Relaxed structures from a DFT study of HCHO adsorbed on bare cubic TaN(100), distorted

They can include metastable forms and reference structures, such as a clean host or a free molecule. Learned potentials proposed many of the starting structures, and made any amorphous part.

A slab (1 C, 2 H, 48 N, 1 O and 48 Ta atoms), relaxed in r2SCAN+rVV10 with the first 32 atoms held:
100
Lattice="12.4087 0 0 0 12.4087 0 0 0 22" pbc="T T F"
N 0 0 5
N 3.102 0 5
N 6.204 0 5
N 9.306 0 5
Ta 1.551 1.551 5
Ta 4.653 1.551 5
Ta 7.755 1.551 5
Ta 10.858 1.551 5
N 0 3.102 5
N 3.102 3.102 5
N 6.204 3.102 5
N 9.306 3.102 5
Ta 1.551 4.653 5
Ta 4.653 4.653 5
Ta 7.755 4.653 5
Ta 10.858 4.653 5
N 0 6.204 5
N 3.102 6.204 5
N 6.204 6.204 5
N 9.306 6.204 5
Ta 1.551 7.755 5
Ta 4.653 7.755 5
Ta 7.755 7.755 5
Ta 10.858 7.755 5
N 0 9.306 5
N 3.102 9.306 5
N 6.204 9.306 5
N 9.306 9.306 5
Ta 1.551 10.858 5
Ta 4.653 10.858 5
Ta 7.755 10.858 5
Ta 10.858 10.858 5
N 4.652 1.376 7.149
N 10.815 1.359 7.107
N 1.583 1.715 7.146
N 7.81 1.743 7.102
Ta 3.265 3.1 7.112
N 1.582 4.485 7.146
N 7.823 4.466 7.111
N 10.807 4.84 7.109
Ta 2.969 6.223 7.134
N 4.667 7.584 7.06
N 10.825 7.576 7.11
N 1.541 7.921 7.122
N 7.741 7.963 7.082
Ta 3.26 9.292 7.11
Ta 9.497 9.301 7.143
N 1.549 10.684 7.113
N 7.753 10.652 7.093
N 4.654 11.016 7.137
N 10.809 11.036 7.106
Ta 2.975 12.386 7.13
Ta 0.089 0.002 7.223
Ta 6.122 3.106 7.224
Ta 9.536 3.099 7.16
Ta 12.281 3.103 7.183
N 4.646 4.829 7.15
Ta 0.088 6.198 7.228
Ta 6.344 6.215 7.229
Ta 9.11 6.223 7.155
Ta 12.254 9.308 7.184
Ta 6.346 12.397 7.223
Ta 9.101 12.399 7.151
Ta 6.014 9.307 7.286
Ta 1.419 1.439 9.245
Ta 10.972 1.458 9.224
Ta 7.651 1.615 9.216
Ta 4.778 1.673 9.245
Ta 4.783 4.551 9.248
Ta 7.644 4.595 9.223
Ta 10.973 4.734 9.227
Ta 1.428 4.761 9.244
Ta 1.417 7.642 9.227
Ta 7.729 7.679 9.183
Ta 10.974 7.666 9.22
N 2.998 9.302 9.249
Ta 7.69 10.915 9.194
Ta 10.979 10.933 9.215
Ta 1.43 10.96 9.217
N 3.116 3.106 9.346
N 9.341 3.099 9.349
N 9.362 9.304 9.325
N 9.282 0.02 9.417
N 3.085 6.21 9.373
N 9.287 6.171 9.438
Ta 4.709 7.915 9.405
N 3.087 12.407 9.372
N 0.029 3.097 9.54
N 0.004 9.3 9.525
N 6.39 9.299 9.524
Ta 4.713 10.758 9.503
N 6.162 0.007 9.57
N 6.158 6.22 9.574
N 6.248 3.103 9.886
N 12.394 6.194 9.926
N 12.394 12.404 9.918
O 4.558 10.232 11.331
C 4.563 8.78 11.487
H 3.636 8.513 12.015
H 5.399 8.529 12.153

A slab (1 C, 2 H, 48 N, 1 O and 48 Ta atoms), relaxed in r2SCAN+rVV10 with the first 32 atoms held:
100
Lattice="12.4087 0 0 0 12.4087 0 0 0 22" pbc="T T F"
N 0 0 5
N 3.102 0 5
N 6.204 0 5
N 9.306 0 5
Ta 1.551 1.551 5
Ta 4.653 1.551 5
Ta 7.755 1.551 5
Ta 10.858 1.551 5
N 0 3.102 5
N 3.102 3.102 5
N 6.204 3.102 5
N 9.306 3.102 5
Ta 1.551 4.653 5
Ta 4.653 4.653 5
Ta 7.755 4.653 5
Ta 10.858 4.653 5
N 0 6.204 5
N 3.102 6.204 5
N 6.204 6.204 5
N 9.306 6.204 5
Ta 1.551 7.755 5
Ta 4.653 7.755 5
Ta 7.755 7.755 5
Ta 10.858 7.755 5
N 0 9.306 5
N 3.102 9.306 5
N 6.204 9.306 5
N 9.306 9.306 5
Ta 1.551 10.858 5
Ta 4.653 10.858 5
Ta 7.755 10.858 5
Ta 10.858 10.858 5
Ta 2.886 0.024 7.149
N 4.578 1.399 7.092
N 10.838 1.383 7.138
N 7.802 1.71 7.121
N 1.559 1.77 7.093
Ta 9.474 3.126 7.116
Ta 3.288 3.157 7.118
N 1.513 4.479 7.081
N 7.762 4.467 7.13
N 10.861 4.854 7.137
Ta 2.914 6.163 7.138
Ta 9.15 6.199 7.12
N 4.646 7.553 7.092
N 10.817 7.615 7.136
N 1.633 7.929 7.106
N 7.774 7.935 7.121
Ta 3.326 9.305 7.146
Ta 9.451 9.36 7.115
N 1.614 10.682 7.104
N 10.881 11.043 7.149
N 4.6 11.054 7.111
Ta 9.166 12.377 7.122
Ta 0.144 0.014 7.213
Ta 6.28 0.003 7.221
Ta 6.051 3.099 7.158
Ta 0.15 6.231 7.205
Ta 6.067 9.313 7.21
Ta 12.343 9.318 7.219
N 7.737 10.692 7.16
Ta 12.293 3.132 7.28
N 4.663 4.826 7.292
Ta 6.317 6.183 7.271
Ta 7.631 1.447 9.223
Ta 1.459 1.51 9.197
Ta 4.778 1.477 9.199
Ta 10.959 1.639 9.227
N 3.13 3.039 9.243
Ta 10.986 4.555 9.234
Ta 7.658 4.781 9.229
Ta 7.667 7.694 9.214
Ta 4.713 7.817 9.193
Ta 1.411 7.858 9.219
Ta 10.985 7.86 9.236
Ta 10.979 10.742 9.25
Ta 1.432 10.787 9.229
Ta 4.767 10.971 9.233
N 3.077 6.319 9.272
Ta 7.615 10.993 9.262
N 9.295 0.013 9.357
N 9.317 3.116 9.353
Ta 1.574 4.666 9.357
N 9.312 6.225 9.362
N 3.128 9.344 9.382
N 9.31 9.309 9.354
N 3.069 12.397 9.392
N 6.213 3.129 9.494
Ta 4.721 4.731 9.528
N 12.392 6.216 9.562
N 6.246 9.343 9.582
N 12.353 12.391 9.595
N 0.086 3.089 9.687
N 6.161 6.274 9.711
N 0.007 9.316 9.949
N 6.189 0.026 9.955
O 3.95 4.712 11.27
C 2.503 4.676 11.432
H 2.27 3.771 12.009
H 2.231 5.539 12.055

A slab (1 C, 2 H, 48 N, 1 O and 48 Ta atoms), relaxed in r2SCAN+rVV10 with the first 32 atoms held:
100
Lattice="12.4087 0 0 0 12.4087 0 0 0 22" pbc="T T F"
N 0 0 5
N 3.102 0 5
N 6.204 0 5
N 9.306 0 5
Ta 1.551 1.551 5
Ta 4.653 1.551 5
Ta 7.755 1.551 5
Ta 10.858 1.551 5
N 0 3.102 5
N 3.102 3.102 5
N 6.204 3.102 5
N 9.306 3.102 5
Ta 1.551 4.653 5
Ta 4.653 4.653 5
Ta 7.755 4.653 5
Ta 10.858 4.653 5
N 0 6.204 5
N 3.102 6.204 5
N 6.204 6.204 5
N 9.306 6.204 5
Ta 1.551 7.755 5
Ta 4.653 7.755 5
Ta 7.755 7.755 5
Ta 10.858 7.755 5
N 0 9.306 5
N 3.102 9.306 5
N 6.204 9.306 5
N 9.306 9.306 5
Ta 1.551 10.858 5
Ta 4.653 10.858 5
Ta 7.755 10.858 5
Ta 10.858 10.858 5
Ta 9.184 0 7.122
N 4.58 1.38 7.112
N 10.887 1.364 7.128
N 1.566 1.763 7.113
Ta 9.448 3.042 7.115
N 1.534 4.489 7.135
N 7.767 4.453 7.13
N 4.609 4.835 7.084
N 10.787 4.784 7.142
Ta 2.873 6.204 7.086
Ta 9.114 6.204 7.089
N 4.609 7.574 7.083
N 10.787 7.624 7.142
N 1.534 7.919 7.135
N 7.767 7.955 7.13
Ta 9.448 9.366 7.115
N 1.565 10.645 7.113
N 4.58 11.029 7.112
N 10.887 11.044 7.128
Ta 0.164 0 7.224
Ta 2.889 0 7.162
Ta 6.263 0 7.242
N 7.744 1.69 7.158
Ta 3.285 3.111 7.154
Ta 6.052 3.081 7.193
Ta 6.283 6.204 7.197
Ta 3.285 9.298 7.153
Ta 6.052 9.327 7.192
N 7.744 10.718 7.158
Ta 12.286 3.135 7.299
Ta 0.056 6.204 7.331
Ta 12.286 9.273 7.299
Ta 4.758 1.453 9.233
Ta 1.457 1.57 9.219
Ta 10.961 1.702 9.239
Ta 4.783 4.715 9.193
Ta 7.603 4.755 9.218
Ta 4.783 7.694 9.193
Ta 7.603 7.653 9.218
Ta 10.961 10.706 9.239
Ta 1.457 10.839 9.219
Ta 4.758 10.955 9.233
N 9.293 0 9.342
Ta 7.597 1.422 9.255
N 3.119 3.116 9.332
N 9.308 3.131 9.326
Ta 10.865 4.69 9.301
N 3.207 6.204 9.257
N 9.192 6.204 9.303
Ta 10.865 7.718 9.3
N 3.119 9.293 9.332
N 9.308 9.277 9.326
Ta 7.597 10.986 9.254
N 3.047 0 9.431
Ta 1.532 4.73 9.358
Ta 1.532 7.678 9.358
N 12.346 0 9.577
N 6.227 3.079 9.553
N 6.226 9.329 9.553
N 0.055 3.179 9.726
N 0.055 9.23 9.726
N 6.166 6.204 9.897
N 6.175 0 9.987
N 1.118 6.204 10.735
O 11.181 6.204 10.796
C 12.389 6.204 11.586
H 12.352 5.312 12.227
H 12.352 7.096 12.227

A slab (1 C, 2 H, 48 N, 1 O and 48 Ta atoms), relaxed in rev-vdW-DF2 with the first 32 atoms held:
100
Lattice="12.4534 0 0 0 12.4534 0 0 0 22.0792" pbc="T T F"
N 0 0 5.018
N 3.113 0 5.018
N 6.226 0 5.018
N 9.339 0 5.018
Ta 1.557 1.557 5.018
Ta 4.67 1.557 5.018
Ta 7.783 1.557 5.018
Ta 10.897 1.557 5.018
N 0 3.113 5.018
N 3.113 3.113 5.018
N 6.226 3.113 5.018
N 9.339 3.113 5.018
Ta 1.557 4.67 5.018
Ta 4.67 4.67 5.018
Ta 7.783 4.67 5.018
Ta 10.897 4.67 5.018
N 0 6.226 5.018
N 3.113 6.226 5.018
N 6.226 6.226 5.018
N 9.339 6.226 5.018
Ta 1.557 7.783 5.018
Ta 4.67 7.783 5.018
Ta 7.783 7.783 5.018
Ta 10.897 7.783 5.018
N 0 9.339 5.018
N 3.113 9.339 5.018
N 6.226 9.339 5.018
N 9.339 9.339 5.018
Ta 1.557 10.897 5.018
Ta 4.67 10.897 5.018
Ta 7.783 10.897 5.018
Ta 10.897 10.897 5.018
N 4.683 7.607 7.083
N 10.884 7.611 7.148
N 1.559 7.949 7.147
N 7.79 7.968 7.127
N 1.568 10.725 7.14
N 7.791 10.713 7.131
N 10.877 11.075 7.145
Ta 9.175 0.004 7.185
N 4.67 1.387 7.165
N 10.882 1.379 7.15
N 1.583 1.722 7.168
N 7.813 1.743 7.15
Ta 3.269 3.114 7.158
Ta 9.533 3.115 7.176
Ta 12.338 3.115 7.223
N 1.582 4.505 7.17
N 7.818 4.489 7.162
N 4.669 4.84 7.17
N 10.878 4.846 7.151
Ta 2.985 6.239 7.185
Ta 9.18 6.228 7.186
Ta 3.284 9.326 7.15
Ta 6.058 9.335 7.246
Ta 9.518 9.34 7.165
Ta 12.321 9.343 7.221
N 4.672 11.056 7.17
Ta 2.987 12.439 7.176
Ta 0.111 0.003 7.254
Ta 6.126 3.116 7.258
Ta 0.108 6.223 7.255
Ta 6.354 6.239 7.269
Ta 6.356 12.443 7.255
Ta 7.767 7.701 9.238
Ta 7.739 10.963 9.241
Ta 1.454 1.483 9.279
Ta 10.977 1.513 9.264
Ta 4.759 1.64 9.27
Ta 7.716 1.558 9.262
Ta 4.763 4.613 9.277
Ta 1.463 4.745 9.282
Ta 7.706 4.676 9.273
Ta 10.978 4.704 9.268
Ta 1.447 7.691 9.261
Ta 10.98 7.731 9.259
N 3.024 9.338 9.301
Ta 10.983 10.934 9.255
Ta 1.463 10.977 9.251
N 3.11 0 9.436
N 3.115 3.117 9.411
N 9.372 3.11 9.419
N 3.107 6.233 9.444
Ta 4.718 7.91 9.423
N 9.392 9.339 9.392
N 9.328 0.017 9.488
N 9.333 6.199 9.502
N 6.379 9.338 9.476
Ta 4.725 10.833 9.524
N 6.196 0.009 9.623
N 0.02 3.11 9.603
N 6.19 6.243 9.635
N 0.005 9.335 9.574
N 6.276 3.117 9.729
N 12.428 0.002 9.801
N 12.427 6.212 9.819
O 4.618 10.254 11.349
C 4.624 8.799 11.512
H 3.706 8.533 12.071
H 5.486 8.549 12.158

A slab (1 C, 2 H, 48 N, 1 O and 48 Ta atoms), relaxed in vdW-DF2 with the first 32 atoms held:
100
Lattice="12.7711 0 0 0 12.7711 0 0 0 22.6424" pbc="T T F"
N 0 0 5.146
N 3.193 0 5.146
N 6.385 0 5.146
N 9.578 0 5.146
Ta 1.596 1.596 5.146
Ta 4.789 1.596 5.146
Ta 7.981 1.596 5.146
Ta 11.175 1.596 5.146
N 0 3.193 5.146
N 3.193 3.193 5.146
N 6.385 3.193 5.146
N 9.578 3.193 5.146
Ta 1.596 4.789 5.146
Ta 4.789 4.789 5.146
Ta 7.981 4.789 5.146
Ta 11.175 4.789 5.146
N 0 6.385 5.146
N 3.193 6.385 5.146
N 6.385 6.385 5.146
N 9.578 6.385 5.146
Ta 1.596 7.981 5.146
Ta 4.789 7.981 5.146
Ta 7.981 7.981 5.146
Ta 11.175 7.981 5.146
N 0 9.578 5.146
N 3.193 9.578 5.146
N 6.385 9.578 5.146
N 9.578 9.578 5.146
Ta 1.596 11.175 5.146
Ta 4.789 11.175 5.146
Ta 7.981 11.175 5.146
Ta 11.175 11.175 5.146
N 4.927 7.865 7.226
Ta 3.053 0.006 7.324
N 11.103 1.42 7.332
N 8.027 1.774 7.322
Ta 3.342 3.171 7.322
N 8.047 4.574 7.317
N 11.08 4.975 7.33
N 11.1 7.811 7.343
N 7.943 8.199 7.328
N 1.593 11.004 7.329
N 7.956 10.96 7.349
N 4.736 11.225 7.29
N 11.088 11.382 7.327
N 4.771 1.394 7.4
N 1.608 1.787 7.397
Ta 9.817 3.198 7.37
Ta 12.619 3.221 7.402
N 1.661 4.728 7.367
N 4.748 4.973 7.38
Ta 6.556 6.377 7.425
Ta 9.332 6.398 7.361
Ta 3.15 6.57 7.361
N 1.443 8.103 7.379
Ta 3.248 9.399 7.365
Ta 9.763 9.588 7.37
Ta 12.554 9.597 7.382
Ta 6.525 12.741 7.419
Ta 9.312 12.744 7.365
Ta 0.053 0.018 7.472
Ta 6.305 3.184 7.471
Ta 0.017 6.378 7.516
Ta 6.214 9.594 7.646
Ta 11.313 1.484 9.536
Ta 7.846 1.7 9.523
Ta 7.846 4.687 9.525
Ta 1.455 4.956 9.546
Ta 7.897 7.907 9.511
Ta 11.285 7.87 9.547
N 3.036 9.593 9.534
Ta 7.846 11.162 9.54
Ta 1.43 11.294 9.513
Ta 11.3 11.295 9.523
N 9.544 0.019 9.615
Ta 1.438 1.44 9.563
Ta 4.94 1.757 9.564
N 3.252 3.202 9.594
N 9.581 3.179 9.58
Ta 4.95 4.657 9.557
Ta 11.315 4.9 9.553
N 3.134 6.422 9.648
Ta 1.403 7.865 9.564
N 9.595 9.583 9.557
N 3.132 12.729 9.621
N 9.54 6.356 9.655
N 0.045 3.2 9.779
N 6.322 6.406 9.833
Ta 4.787 8.184 9.779
N 12.726 9.577 9.779
N 6.318 12.759 9.822
Ta 4.822 11.067 9.884
N 6.559 9.533 9.979
N 6.419 3.194 10.273
N 12.732 6.38 10.3
N 12.743 12.766 10.276
O 4.593 10.555 11.737
C 4.585 9.059 11.902
H 3.645 8.82 12.411
H 5.414 8.818 12.575

A slab (1 C, 2 H, 48 N, 1 O and 48 Ta atoms), relaxed in RPBE with the first 32 atoms held:
100
Lattice="12.5552 0 0 0 12.5552 0 0 0 22.2596" pbc="T T F"
N 0 0 5.059
N 3.139 0 5.059
N 6.277 0 5.059
N 9.416 0 5.059
Ta 1.569 1.569 5.059
Ta 4.708 1.569 5.059
Ta 7.846 1.569 5.059
Ta 10.986 1.569 5.059
N 0 3.139 5.059
N 3.139 3.139 5.059
N 6.277 3.139 5.059
N 9.416 3.139 5.059
Ta 1.569 4.708 5.059
Ta 4.708 4.708 5.059
Ta 7.846 4.708 5.059
Ta 10.986 4.708 5.059
N 0 6.277 5.059
N 3.139 6.277 5.059
N 6.277 6.277 5.059
N 9.416 6.277 5.059
Ta 1.569 7.846 5.059
Ta 4.708 7.846 5.059
Ta 7.846 7.846 5.059
Ta 10.986 7.846 5.059
N 0 9.416 5.059
N 3.139 9.416 5.059
N 6.277 9.416 5.059
N 9.416 9.416 5.059
Ta 1.569 10.986 5.059
Ta 4.708 10.986 5.059
Ta 7.846 10.986 5.059
Ta 10.986 10.986 5.059
N 4.724 7.675 7.139
N 4.702 1.397 7.23
N 10.952 1.383 7.196
N 1.601 1.733 7.229
N 7.895 1.759 7.194
Ta 3.294 3.137 7.208
Ta 9.631 3.135 7.25
N 1.601 4.542 7.23
N 7.908 4.518 7.203
N 4.695 4.881 7.231
N 10.943 4.887 7.197
Ta 3.011 6.298 7.23
Ta 9.234 6.285 7.243
N 10.954 7.674 7.199
N 1.562 8.013 7.206
N 7.836 8.042 7.175
Ta 3.299 9.399 7.206
Ta 9.595 9.414 7.23
N 1.574 10.811 7.196
N 7.843 10.791 7.182
N 4.708 11.141 7.215
N 10.945 11.16 7.195
Ta 3.015 12.533 7.223
Ta 9.228 12.552 7.242
Ta 0.09 0.002 7.289
Ta 6.196 3.142 7.288
Ta 12.438 3.139 7.272
Ta 0.086 6.272 7.292
Ta 6.403 6.287 7.309
Ta 12.412 9.417 7.267
Ta 6.406 12.544 7.301
Ta 6.092 9.415 7.352
Ta 1.437 1.46 9.347
Ta 11.089 1.484 9.331
Ta 7.755 1.622 9.324
Ta 4.835 1.687 9.344
Ta 4.839 4.611 9.348
Ta 7.747 4.66 9.331
Ta 1.444 4.813 9.347
Ta 11.09 4.782 9.335
Ta 1.432 7.735 9.327
Ta 7.82 7.765 9.294
Ta 11.09 7.763 9.326
Ta 7.789 11.047 9.301
Ta 1.448 11.082 9.316
Ta 11.096 11.056 9.322
N 3.035 9.413 9.379
N 3.162 3.142 9.476
N 9.453 3.134 9.49
N 3.111 6.283 9.502
Ta 4.76 8.008 9.525
N 9.476 9.413 9.459
N 3.116 12.551 9.498
N 9.389 0.018 9.557
N 9.393 6.247 9.575
N 6.457 9.412 9.615
N 12.548 9.41 9.646
Ta 4.767 10.891 9.625
N 6.244 0.007 9.691
N 0.022 3.133 9.665
N 6.238 6.29 9.698
N 6.326 3.14 9.968
N 12.533 6.266 10.017
N 12.535 12.551 10.003
O 4.638 10.363 11.48
C 4.647 8.897 11.635
H 3.725 8.629 12.185
H 5.499 8.646 12.293

A slab (48 N and 48 Ta atoms), relaxed in vdW-DF2 with the first 32 atoms held:
96
Lattice="12.7711 0 0 0 12.7711 0 0 0 22.6424" pbc="T T F"
N 0 0 5.146
N 3.193 0 5.146
N 6.385 0 5.146
N 9.578 0 5.146
Ta 1.596 1.596 5.146
Ta 4.789 1.596 5.146
Ta 7.981 1.596 5.146
Ta 11.175 1.596 5.146
N 0 3.193 5.146
N 3.193 3.193 5.146
N 6.385 3.193 5.146
N 9.578 3.193 5.146
Ta 1.596 4.789 5.146
Ta 4.789 4.789 5.146
Ta 7.981 4.789 5.146
Ta 11.175 4.789 5.146
N 0 6.385 5.146
N 3.193 6.385 5.146
N 6.385 6.385 5.146
N 9.578 6.385 5.146
Ta 1.596 7.981 5.146
Ta 4.789 7.981 5.146
Ta 7.981 7.981 5.146
Ta 11.175 7.981 5.146
N 0 9.578 5.146
N 3.193 9.578 5.146
N 6.385 9.578 5.146
N 9.578 9.578 5.146
Ta 1.596 11.175 5.146
Ta 4.789 11.175 5.146
Ta 7.981 11.175 5.146
Ta 11.175 11.175 5.146
Ta 3.066 0.059 7.321
N 11.123 1.427 7.328
N 8.031 1.766 7.328
Ta 3.316 3.135 7.321
N 8.045 4.573 7.319
N 11.111 4.984 7.324
Ta 3.133 6.537 7.34
N 11.12 7.807 7.326
N 8.033 8.159 7.326
Ta 3.251 9.427 7.341
N 8.043 10.982 7.325
N 11.109 11.391 7.32
N 4.809 1.402 7.395
N 1.573 1.791 7.397
Ta 9.821 3.204 7.377
Ta 12.608 3.22 7.407
N 1.659 4.71 7.356
N 4.749 4.94 7.361
Ta 6.575 6.359 7.407
Ta 9.338 6.375 7.379
N 4.904 7.835 7.376
N 1.48 8.13 7.379
Ta 9.816 9.59 7.379
Ta 12.58 9.605 7.405
N 1.635 11.024 7.361
N 4.725 11.255 7.354
Ta 6.546 12.744 7.406
Ta 9.333 12.761 7.377
Ta 0.066 0.018 7.486
Ta 6.316 3.174 7.486
Ta 0.045 6.394 7.513
Ta 6.338 9.571 7.512
Ta 11.32 1.494 9.54
Ta 7.833 1.7 9.54
Ta 4.94 4.639 9.543
Ta 7.838 4.668 9.534
Ta 11.329 4.915 9.547
Ta 1.461 4.95 9.544
Ta 11.314 7.883 9.549
Ta 7.84 8.079 9.548
Ta 4.921 11.015 9.542
Ta 7.822 11.047 9.548
Ta 1.441 11.325 9.543
Ta 11.315 11.298 9.535
N 9.564 0.012 9.587
Ta 1.446 1.453 9.569
Ta 4.935 1.739 9.568
N 3.243 3.193 9.597
N 9.589 3.182 9.588
N 3.169 6.392 9.606
N 9.566 6.383 9.598
Ta 1.451 7.854 9.571
Ta 4.929 8.111 9.57
N 3.212 9.575 9.606
N 9.587 9.582 9.596
N 3.141 12.77 9.597
N 0.047 3.211 9.788
N 6.357 6.375 9.798
N 0.024 9.59 9.797
N 6.338 12.752 9.787
N 12.747 0.004 10.286
N 6.405 3.189 10.286
N 12.752 6.396 10.288
N 6.4 9.566 10.286
